Relaxed point defects in HfNb5C6 (C2/m)

Each is one defect in a periodic cell, named by the atoms that it adds and removes. Nearby atoms may have rearranged, and its site needn't be the most stable one. Unless it was free, the lattice is the bulk crystal's, which may come from another functional.

One C vacancy (C35Hf6Nb30), relaxed in r2SCAN:
71
Lattice="3.6906 0 -10.4022 -4.5848 -4.7781 -10.4132 -9.1695 0 -20.8264" pbc="T T T"
Nb -7.334 -3.211 -33.829
C -6.405 -1.597 -32.559
C -9.159 -3.178 -32.543
Hf -5.481 0 -31.198
C -7.31 -3.168 -29.909
Nb -6.458 -1.661 -28.684
Nb -9.174 -3.164 -28.613
C -11.014 -3.181 -27.346
C -5.483 -3.169 -27.339
C -8.24 -1.6 -27.344
Nb -10.058 -1.616 -26.059
Nb -7.304 -3.153 -26.049
Nb -4.528 -1.669 -25.95
C -9.157 -3.181 -24.711
C -3.642 -3.172 -24.717
C -6.401 -1.601 -24.713
C -3.659 0 -24.728
Nb -5.487 0 -23.469
Nb -5.514 -3.18 -23.41
Nb -8.225 -1.585 -23.416
Nb -2.749 -1.567 -23.416
C -7.334 -3.183 -22.141
C -1.82 -3.182 -22.145
C -4.574 -1.6 -22.13
C -7.323 0 -22.124
C -1.807 0 -22.111
Nb -9.148 -3.168 -20.836
Nb -3.648 -3.211 -20.814
Nb -6.425 -1.59 -20.848
Hf -3.658 0 -20.796
C -5.493 -3.175 -19.5
C -8.254 -1.599 -19.503
C -2.726 -1.61 -19.496
C -5.522 0 -19.503
Nb -1.873 -3.118 -18.27
Nb -7.262 0 -18.277
Nb -7.357 -3.148 -18.206
Nb -4.589 -1.614 -18.199
Nb -1.796 0 -18.198
C -3.656 -3.178 -16.931
C -6.429 -1.597 -16.933
C -0.898 -1.609 -16.926
C -3.642 0 -16.908
Nb -5.473 -3.163 -15.646
Nb -2.719 -1.626 -15.636
Hf -5.519 0 -15.629
Hf 0.01 0 -15.621
Nb 0.057 -3.11 -15.537
C -1.816 -3.177 -14.3
C -4.572 -1.597 -14.298
C 0.943 -1.606 -14.304
C -1.841 0 -14.311
Nb -3.64 -3.193 -13.003
Nb -0.93 -1.598 -12.997
Nb -3.66 0 -13.031
Nb 1.859 0 -13.028
C -2.749 -1.595 -11.728
C 0.029 0 -11.715
Nb -1.841 -3.188 -10.434
Nb -4.563 -1.61 -10.422
Nb 0.937 -1.567 -10.401
Hf -1.829 0 -10.392
C -3.669 -3.179 -9.089
C -0.908 -1.603 -9.086
C -3.676 0 -9.11
C 1.848 0 -9.1
Nb -2.773 -1.63 -7.792
Nb 0.049 0 -7.789
C -1.817 0 -6.518
Hf 1.811 0 -5.175
C 0.01 0 -3.927
